Relaxed structures from a DFT study of the gas-phase oxidative addition RhCl(CO)2 + H2 → RhH2Cl(CO)2

They can include metastable forms and fragments. Learned potentials proposed many of the starting structures.

A free molecule (2 C, 1 Cl, 2 H, 2 O and 1 Rh atoms, singlet), relaxed in ωB97X-D3(BJ):
8
pbc="F F F"
Rh -0.053 -0.027 0.014
C 0.464 -1.565 -1.059
O 0.771 -2.452 -1.686
C -0.533 1.529 1.079
O -0.802 2.434 1.697
Cl -2.058 -1.067 0.584
H 1.43 0.27 0.275
H 0.781 0.877 -0.904

An intermediate (2 C, 1 Cl, 2 H, 2 O and 1 Rh atoms, singlet), relaxed in ωB97X-D3(BJ):
8
pbc="F F F"
Rh 0.02 -0.255 0.191
C -0.551 1.523 0.002
O -0.896 2.602 -0.12
C 0.705 -0.337 -1.576
O 1.129 -0.429 -2.621
Cl 0.719 -2.428 0.425
H -0.203 -0.209 1.983
H -0.924 -0.467 1.716
